Relaxed structures from a DFT study of Zn on Ga's site at the Ga core of the 90° Shockley partial in GaAs (F-43m)

They can include metastable forms and reference structures, such as a clean host or a free molecule. Learned potentials proposed many of the starting structures, and made any amorphous part.

The defect in the dipole's cell (As288Ga287Zn, charge -1), relaxed in r2SCAN:
576
Lattice="19.6274 -19.6999 0.0151 21.968 19.6999 -0.0305 0 0 16.0337" pbc="T T T"
As 20.443 -16.831 0.016
Ga 22.728 -16.002 0.017
As 15.676 -13.542 0.024
As 22.625 -13.547 0.009
Ga 17.992 -12.717 0.022
As 10.983 -10.267 0.028
As 17.965 -10.254 0.015
Ga 13.311 -9.421 0.006
Ga 20.282 -9.436 0.011
As 20.316 -6.977 0.01
Ga 22.634 -6.155 0.002
Ga 29.465 -6.246 0.007
Ga 8.597 -6.141 0.02
Ga 15.695 -6.137 0.005
As 8.515 -3.682 0.023
As 22.752 -3.696 -0.002
As 36.187 -3.729 0.029
Ga 3.826 -2.876 0.017
Ga 18.179 -2.864 0.001
As 3.525 -0.414 0.038
As 18.505 -0.418 -0.007
As 38.161 -0.428 0.002
Ga 1.155 0.414 0.003
As 35.433 2.808 0.022
As 7.668 2.907 0.004
As 21.141 2.869 -0.005
As 14.374 3.017 0.009
Ga 23.479 3.698 -0.011
Ga 37.735 3.692 0.009
Ga 16.654 3.766 0.013
As 30.606 6.091 0.022
As 16.72 6.201 0.01
As 23.586 6.155 -0.005
Ga 32.947 6.937 0.014
Ga 12.154 7.015 -0.01
Ga 19.013 7.006 0
Ga 25.92 6.962 -0.003
As 12.14 9.437 -0.012
As 25.95 9.426 -0.002
As 19.027 9.452 0.002
Ga 14.436 10.24 0.022
Ga 28.276 10.243 0.009
Ga 21.326 10.272 -0.005
As 21.285 12.725 -0.006
As 28.248 12.711 -0.003
Ga 16.667 13.531 0.006
Ga 23.588 13.543 -0.009
As 23.487 16 -0.017
Ga 18.822 16.819 -0.003
Ga 31.738 -2.999 0.104
Ga 35.795 0.329 0.084
Ga 7.986 0.45 0.088
Ga 30.601 3.6 0.062
As 14.396 12.671 0.054
Ga 13.876 0.639 0.305
As 32.206 -0.684 0.422
Ga 11.665 0.618 1.413
As 12.254 -3.591 1.883
As 28.741 -0.483 1.94
Ga 24.317 0.416 1.931
As 10.986 2.95 1.933
As 16.984 -16.827 2.029
Ga 19.28 -15.994 2.024
As 19.172 -13.538 2.019
As 26.053 -13.498 1.993
Ga 14.468 -12.754 2.03
Ga 21.473 -12.718 2.013
As 14.465 -10.266 2.018
As 21.436 -10.263 2.011
As 28.308 -10.236 1.994
Ga 30.623 -9.482 2.003
Ga 9.819 -9.405 2.034
Ga 16.797 -9.433 2.021
Ga 23.736 -9.437 2.007
As 30.611 -7.064 1.998
As 16.834 -6.963 2.024
As 23.758 -6.987 2.006
As 9.831 -6.91 2.021
Ga 19.17 -6.15 2.015
Ga 26.062 -6.177 1.997
Ga 12.182 -6.07 1.96
As 5.032 -3.677 2.031
As 19.294 -3.689 2.018
As 26.147 -3.726 1.994
Ga 21.634 -2.859 2.001
Ga 28.452 -2.936 1.985
Ga 14.691 -2.809 1.991
Ga 35.09 -2.826 2.04
As 21.952 -0.411 1.984
Ga 17.502 0.416 2.038
Ga 39.307 0.415 1.982
As 4.248 2.873 2.005
As 17.726 2.874 2.012
As 24.64 2.865 1.983
Ga 34.182 3.532 2.04
Ga 20.029 3.704 2.006
Ga 27.022 3.652 1.986
Ga 6.495 3.766 1.976
Ga 13.23 3.84 1.987
As 27.094 6.127 1.995
As 34.108 6.05 2.012
As 20.134 6.16 2.003
As 13.282 6.256 2.01
Ga 29.446 6.926 2.034
Ga 8.705 7.042 1.966
Ga 15.586 7.007 2.012
Ga 22.444 6.987 2
As 15.586 9.44 2.019
As 22.476 9.445 2.001
As 29.466 9.418 2.013
Ga 17.874 10.267 2.005
Ga 24.791 10.266 2
As 17.829 12.711 2.003
As 24.764 12.728 1.998
Ga 20.117 13.537 1.998
Ga 27.081 13.559 2.003
As 20.009 15.984 1.988
Ga 22.288 16.816 1.983
As 22.009 19.276 1.966
Ga 32.886 -6.22 2.087
As 32.853 -3.798 2.129
Ga 7.35 -2.801 2.059
As 15.214 -0.398 2.072
As 34.629 -0.442 2.069
Ga 4.664 0.427 2.06
As 31.729 2.728 2.092
As 7.04 -0.341 2.179
Ga 31.051 0.324 2.268
As 11.793 -0.372 3.694
Ga 11.195 -2.759 3.93
Ga 27.635 0.386 3.903
Ga 35.959 0.38 3.892
Ga 9.866 3.827 3.945
As 20.44 -16.826 4.03
Ga 22.726 -15.993 4.024
As 15.692 -13.536 4.028
As 22.621 -13.543 4.018
Ga 18.005 -12.712 4.023
Ga 24.908 -12.714 4.01
As 10.983 -10.274 4.031
As 17.974 -10.253 4.021
As 24.866 -10.27 4.01
Ga 27.159 -9.459 4
Ga 13.305 -9.4 4.016
Ga 20.289 -9.436 4.016
As 20.321 -6.979 4.016
As 27.157 -7.033 4.002
As 13.325 -6.91 3.998
Ga 29.468 -6.313 3.996
Ga 22.634 -6.153 4.009
Ga 15.678 -6.112 4.03
Ga 8.674 -6.014 4.027
As 29.468 -3.905 3.974
As 22.747 -3.699 4.006
As 36.239 -3.735 4.01
As 15.775 -3.644 4.042
As 8.704 -3.501 4.027
Ga 3.782 -2.883 4.019
Ga 25.064 -2.879 3.995
Ga 18.156 -2.848 4.024
As 3.453 -0.426 4.001
As 25.326 -0.428 3.979
As 38.29 -0.426 4.024
Ga 1.135 0.419 4.001
Ga 20.86 0.421 4.024
As 28.156 2.812 4.011
As 35.465 2.83 4.035
As 14.299 2.877 3.97
As 21.159 2.872 4.005
As 7.587 3.004 3.993
Ga 16.593 3.694 4.008
Ga 23.494 3.698 3.991
Ga 37.761 3.704 4.003
As 16.689 6.148 4.012
As 23.601 6.161 3.998
As 9.854 6.253 3.953
Ga 32.947 6.928 4.012
Ga 12.147 7.038 4.009
Ga 18.989 6.973 4.005
Ga 25.934 6.979 3.995
As 19.013 9.425 4.004
As 12.137 9.461 4.007
As 25.973 9.451 3.999
Ga 14.444 10.233 4.025
Ga 21.312 10.254 4.004
Ga 28.305 10.288 4.007
As 14.422 12.66 4.045
As 21.272 12.708 4.002
As 28.309 12.776 4
Ga 16.691 13.525 4.013
Ga 23.572 13.528 3.999
As 23.458 15.983 3.993
Ga 18.873 16.819 4.004
Ga 31.696 -3.032 4.15
As 18.513 -0.405 4.085
Ga 14.085 0.403 4.073
Ga 30.597 3.568 4.088
As 30.606 6.069 4.057
Ga 8.092 0.614 4.258
As 31.22 -0.631 4.632
Ga 10.317 0.61 5.331
As 28.905 -0.607 5.735
As 34.894 -0.45 5.925
As 10.951 2.932 5.916
As 16.981 -16.822 6.047
Ga 19.279 -15.99 6.039
As 19.17 -13.534 6.032
As 26.05 -13.496 6.026
Ga 14.512 -12.707 6.029
Ga 21.472 -12.716 6.025
As 21.434 -10.261 6.023
As 14.486 -10.237 6.019
As 28.313 -10.242 6.001
Ga 30.617 -9.46 6.024
Ga 9.819 -9.408 6.03
Ga 16.814 -9.423 6.024
Ga 23.736 -9.437 6.014
As 16.848 -6.962 6.022
As 23.757 -6.988 6.014
As 30.612 -7.036 6.022
As 9.829 -6.914 6.027
Ga 26.064 -6.19 6.008
Ga 12.173 -6.062 6.019
Ga 19.181 -6.15 6.021
As 5 -3.71 6.013
As 19.303 -3.694 6.02
As 26.139 -3.746 6.002
As 12.227 -3.572 6.021
Ga 28.445 -3.001 5.957
Ga 21.639 -2.864 6.012
Ga 35.105 -2.912 6.008
Ga 7.302 -2.823 6.001
As 6.748 -0.408 6.036
As 21.954 -0.416 6.027
Ga 4.473 0.418 6.035
Ga 24.275 0.433 5.996
Ga 39.362 0.429 6.013
As 4.236 2.879 6.016
As 17.703 2.869 6.017
As 24.621 2.877 6.004
Ga 13.244 3.725 5.979
Ga 20.02 3.692 6.006
Ga 26.988 3.688 5.986
Ga 34.268 3.68 6.033
Ga 6.494 3.766 6.01
As 34.161 6.147 6.02
As 13.266 6.172 5.993
As 20.126 6.151 6.009
As 27.082 6.151 6.005
Ga 8.711 7.025 5.966
Ga 15.563 6.976 6.013
Ga 22.44 6.974 6.002
Ga 29.431 6.952 6.03
As 15.577 9.416 6.024
As 22.47 9.432 6.006
As 29.46 9.434 6.015
Ga 17.872 10.238 6.009
Ga 24.786 10.248 6.004
As 17.838 12.681 6.005
As 24.751 12.708 6.001
Ga 20.121 13.526 6.012
Ga 27.065 13.533 5.996
As 20.02 15.976 6.01
Ga 22.297 16.816 6.007
As 22.054 19.28 6.009
Ga 32.91 -6.258 6.065
As 32.883 -3.831 6.109
Ga 14.638 -2.783 6.069
Ga 17.328 0.424 6.086
As 31.936 2.804 6.111
As 14.941 -0.334 6.22
Ga 32.63 0.415 6.334
As 10.19 -0.392 7.627
Ga 27.88 0.405 7.843
Ga 10.816 -2.783 7.926
As 25.478 -0.42 7.928
Ga 35.941 0.373 7.933
Ga 9.88 3.801 7.918
As 20.445 -16.824 8.048
Ga 22.727 -15.988 8.031
As 15.683 -13.534 8.041
As 22.63 -13.533 8.03
Ga 18 -12.711 8.038
Ga 24.911 -12.677 8.019
As 10.982 -10.261 8.041
As 17.969 -10.249 8.034
As 24.884 -10.235 8.02
Ga 13.312 -9.419 8.025
Ga 20.287 -9.432 8.028
Ga 27.188 -9.43 8.009
As 20.32 -6.974 8.028
As 27.206 -6.985 8.012
As 13.349 -6.943 8.005
Ga 22.638 -6.151 8.02
Ga 29.512 -6.189 8.02
Ga 8.595 -6.139 8.028
Ga 15.696 -6.138 8.03
As 36.232 -3.782 8.007
As 8.506 -3.679 8.015
As 15.816 -3.68 8.031
As 22.756 -3.693 8.016
As 29.569 -3.738 8.001
Ga 3.808 -2.892 8.032
Ga 18.175 -2.865 8.029
Ga 25.079 -2.861 7.997
As 38.255 -0.433 8.007
Ga 7.911 0.42 7.984
Ga 20.827 0.423 8.018
As 28.193 2.846 7.963
As 35.456 2.819 8.036
As 7.643 2.889 7.984
As 21.137 2.871 8.018
As 14.367 2.999 8.014
Ga 23.475 3.701 8.007
Ga 37.763 3.704 8.026
Ga 16.648 3.758 8.019
As 30.608 6.092 8.029
As 9.847 6.225 7.962
As 16.713 6.193 8.02
As 23.583 6.157 8.013
Ga 32.944 6.947 8.017
Ga 12.149 6.998 7.99
Ga 19.007 6.998 8.015
Ga 25.917 6.963 8.013
As 12.139 9.424 7.997
As 19.022 9.444 8.019
As 25.948 9.426 8.013
Ga 14.437 10.221 8.03
Ga 28.275 10.243 8.02
Ga 21.322 10.259 8.014
As 21.28 12.711 8.017
As 28.246 12.71 8.007
Ga 16.693 13.481 8.007
Ga 23.582 13.528 8.011
As 23.475 15.983 8.012
Ga 18.856 16.801 8.012
As 3.452 -0.436 8.07
As 18.497 -0.419 8.051
Ga 1.133 0.42 8.069
Ga 30.609 3.6 8.061
As 14.409 12.654 8.06
Ga 31.889 -3.009 8.172
Ga 13.883 0.619 8.292
As 32.455 -0.621 8.639
Ga 11.624 0.639 9.289
As 34.701 -0.606 9.799
As 12.22 -3.56 9.895
As 28.76 -0.47 9.91
Ga 24.317 0.421 9.946
As 10.998 2.959 9.891
Ga 19.288 -15.988 10.05
As 19.172 -13.534 10.041
As 26.057 -13.509 10.011
Ga 14.469 -12.752 10.044
Ga 21.474 -12.713 10.032
As 14.464 -10.265 10.036
As 21.439 -10.259 10.029
As 28.311 -10.26 10.009
Ga 30.62 -9.499 10.012
Ga 9.818 -9.406 10.046
Ga 16.796 -9.435 10.04
Ga 23.741 -9.432 10.026
As 30.606 -7.077 10.011
As 16.834 -6.965 10.046
As 23.767 -6.982 10.021
As 9.829 -6.914 10.029
Ga 19.17 -6.152 10.034
Ga 26.073 -6.169 10.011
Ga 12.172 -6.049 9.974
As 5.01 -3.708 10.046
As 19.293 -3.692 10.04
As 26.162 -3.716 9.999
Ga 35.106 -3.021 10.027
Ga 21.632 -2.859 10.017
Ga 28.471 -2.926 9.998
Ga 14.66 -2.809 10.013
As 6.939 -0.431 10.044
As 21.955 -0.411 10.008
Ga 4.569 0.424 10.05
Ga 39.277 0.422 10.036
As 4.253 2.876 10.023
As 17.704 2.873 10.031
As 24.638 2.867 9.999
Ga 34.156 3.558 10.028
Ga 20.015 3.699 10.026
Ga 27.02 3.651 10.001
Ga 6.508 3.753 9.959
Ga 13.24 3.846 9.989
As 27.092 6.125 10.009
As 34.102 6.065 10.018
As 20.125 6.156 10.022
As 13.28 6.258 10.016
Ga 29.442 6.931 10.04
Ga 8.717 7.01 9.973
Ga 15.586 7.001 10.026
Ga 22.437 6.979 10.019
As 15.586 9.432 10.033
As 22.47 9.436 10.021
As 29.463 9.42 10.023
Ga 17.875 10.257 10.027
Ga 24.786 10.252 10.018
As 17.828 12.701 10.03
As 24.754 12.712 10.018
Ga 20.116 13.527 10.022
Ga 27.071 13.531 10.018
As 20.004 15.979 10.022
Ga 22.284 16.812 10.013
As 21.977 19.272 10.026
As 16.989 -16.822 10.054
Ga 32.895 -6.301 10.106
Ga 7.336 -2.893 10.066
As 15.129 -0.391 10.13
Ga 17.442 0.42 10.08
As 31.707 2.759 10.115
As 32.857 -3.88 10.198
Ga 31.033 0.365 10.344
As 11.463 -0.295 11.66
Ga 11.151 -2.722 11.942
Ga 27.661 0.376 11.914
Ga 22.734 -15.991 12.043
As 15.673 -13.549 12.045
As 22.621 -13.544 12.037
Ga 17.993 -12.723 12.042
Ga 24.911 -12.723 12.028
As 10.981 -10.271 12.046
As 17.967 -10.262 12.038
As 24.867 -10.279 12.026
Ga 27.162 -9.475 12.015
Ga 13.301 -9.394 12.031
Ga 20.284 -9.443 12.033
As 20.32 -6.985 12.03
As 27.154 -7.045 12.015
As 13.318 -6.9 12.009
Ga 29.464 -6.328 12.014
Ga 22.634 -6.156 12.022
Ga 8.666 -6.052 12.04
Ga 15.673 -6.108 12.047
As 29.452 -3.919 11.988
As 22.749 -3.702 12.014
As 8.696 -3.546 12.031
Ga 3.789 -2.897 12.043
Ga 25.064 -2.877 12
Ga 18.145 -2.848 12.041
As 3.459 -0.436 12.043
As 25.343 -0.426 11.982
As 38.071 -0.431 11.973
Ga 1.124 0.415 12.046
Ga 20.849 0.42 12.042
Ga 35.671 0.395 11.995
As 28.153 2.811 12.026
As 35.412 2.849 12.027
As 14.261 2.886 11.994
As 21.151 2.87 12.022
As 7.643 3.029 12.009
Ga 16.571 3.689 12.028
Ga 23.49 3.694 12.01
Ga 37.747 3.688 12.016
Ga 9.97 3.775 11.954
As 16.68 6.146 12.031
As 9.857 6.21 11.969
As 23.597 6.156 12.016
Ga 32.942 6.932 12.03
Ga 12.146 7.027 12.021
Ga 18.982 6.971 12.026
Ga 25.932 6.97 12.014
As 12.13 9.448 12.02
As 19.008 9.425 12.03
As 25.969 9.441 12.017
Ga 14.443 10.205 12.046
Ga 21.309 10.252 12.025
Ga 28.301 10.274 12.024
As 21.269 12.707 12.027
As 28.301 12.759 12.016
Ga 16.679 13.507 12.042
Ga 23.571 13.525 12.02
As 23.459 15.981 12.018
Ga 18.835 16.818 12.019
As 20.449 -16.828 12.052
As 36.21 -3.746 12.072
As 15.761 -3.64 12.06
As 18.491 -0.404 12.104
Ga 13.88 0.42 12.075
Ga 7.632 0.642 12.059
Ga 30.574 3.607 12.113
As 30.595 6.094 12.069
As 14.418 12.627 12.078
Ga 31.674 -3.047 12.188
As 31.145 -0.645 12.605
As 28.871 -0.64 13.767
Zn 10.869 0.642 13.779
As 19.158 -13.546 14.049
As 26.061 -13.509 14.04
Ga 14.503 -12.711 14.05
Ga 21.462 -12.726 14.043
As 21.426 -10.271 14.039
As 28.311 -10.263 14.016
As 14.481 -10.239 14.031
Ga 30.613 -9.476 14.04
Ga 16.81 -9.427 14.04
Ga 23.727 -9.448 14.027
As 30.594 -7.057 14.042
As 16.847 -6.965 14.034
As 23.746 -6.999 14.027
As 9.827 -6.92 14.048
Ga 19.18 -6.153 14.034
Ga 26.05 -6.205 14.02
Ga 12.167 -6.052 14.028
As 26.108 -3.76 14.01
As 5.018 -3.705 14.035
As 19.305 -3.697 14.028
As 12.205 -3.559 14.026
Ga 28.41 -3.037 13.976
Ga 7.345 -2.88 14.012
Ga 21.643 -2.867 14.023
As 21.97 -0.42 14.03
As 34.711 -0.448 14.039
Ga 4.557 0.425 14.033
Ga 24.297 0.426 14.008
Ga 39.212 0.41 14.008
As 4.259 2.877 14.028
As 17.688 2.87 14.035
As 24.623 2.872 14.02
As 10.991 3.009 13.998
Ga 20.012 3.689 14.023
Ga 26.989 3.68 14.01
Ga 13.27 3.79 14.018
As 27.082 6.145 14.024
As 34.153 6.141 14.035
As 13.282 6.22 14.019
As 20.124 6.15 14.027
Ga 8.724 7.004 13.987
Ga 15.58 6.997 14.039
Ga 22.44 6.973 14.02
As 22.473 9.433 14.025
As 29.459 9.434 14.037
Ga 24.79 10.249 14.022
Ga 17.873 10.258 14.034
As 17.827 12.703 14.043
As 24.758 12.711 14.02
Ga 20.111 13.543 14.028
Ga 27.075 13.531 14.016
As 19.999 15.997 14.028
Ga 22.282 16.824 14.02
As 21.964 19.282 14.006
As 16.957 -16.828 14.056
Ga 19.266 -16.003 14.051
Ga 9.82 -9.414 14.052
Ga 32.89 -6.277 14.085
As 32.834 -3.862 14.139
Ga 35.034 -2.898 14.063
Ga 14.613 -2.771 14.081
As 6.916 -0.419 14.087
Ga 17.274 0.429 14.088
As 31.89 2.838 14.116
Ga 34.229 3.671 14.069
Ga 6.517 3.754 14.064
Ga 29.429 6.954 14.057
As 15.584 9.431 14.053
As 14.853 -0.313 14.209
Ga 32.384 0.428 14.367
As 10.238 -0.434 15.819
Ga 27.892 0.391 15.888
Ga 24.904 -12.692 16.035
As 24.868 -10.254 16.032
Ga 27.168 -9.456 16.02
As 27.166 -7.022 16.026
As 13.348 -6.944 16.012
As 29.477 -3.824 16.015
As 15.818 -3.678 16.029
Ga 25.075 -2.868 16.019
Ga 10.833 -2.819 15.98
As 25.486 -0.428 15.952
Ga 20.837 0.421 16.013
As 28.191 2.838 15.988
Ga 9.904 3.832 15.996
As 9.851 6.249 16.005
